Relaxed structures: Im-3m Ta(100) on I4/mmm CaO2(001)

1 cell of Ta(100) on 1 of CaO2(001), with [010] along [100]; the film is strained by −0.6% and −0.6% in the plane and +1.0% along its normal. The learned potential PET-MAD placed the film on the substrate, for up to three pairs of terminations. DFT then relaxed up to 6 Å on each side of the interface, with the rest of the substrate held and the rest of the film rigid, and the same atoms of each slab alone.

The interface (Ca6O12Ta7), relaxed in r2SCAN+rVV10:
25
Lattice="3.2731 0 0 0 3.2731 0 0 0 43.2" pbc="T T F"
O 3.271 3.264 6.785
Ca 1.634 1.629 7.607
O 0 3.267 8.294
O 1.622 1.641 10.147
Ca 3.264 0.001 10.909
O 1.637 1.637 11.644
O 0 0 13.458
Ca 1.637 1.637 14.21
O 0 0 14.961
O 1.637 1.637 16.775
Ca 0 0 17.526
O 1.637 1.637 18.278
O 0 0 20.092
Ca 1.643 1.634 20.376
O 1.666 1.624 22.7
Ca 0.028 3.263 22.841
O 0.055 1.697 25.174
Ta 1.792 1.682 26.243
O 1.171 0.046 27.006
Ta 2.887 0.04 28.506
Ta 1.17 1.676 30.226
Ta 2.807 0.038 31.81
Ta 1.168 1.673 33.501
Ta 2.803 0.036 35.176
Ta 1.164 1.674 36.635

The strained slab of Im-3m Ta(100) alone (Ta7), relaxed in r2SCAN+rVV10:
7
Lattice="3.2731 0 0 0 3.2731 0 0 0 23.04" pbc="T T F"
Ta 1.638 1.632 6.669
Ta 0.002 3.269 8.159
Ta 1.639 1.632 9.808
Ta 0.003 3.269 11.516
Ta 1.638 1.63 13.207
Ta 3.272 3.266 14.882
Ta 1.634 1.631 16.341
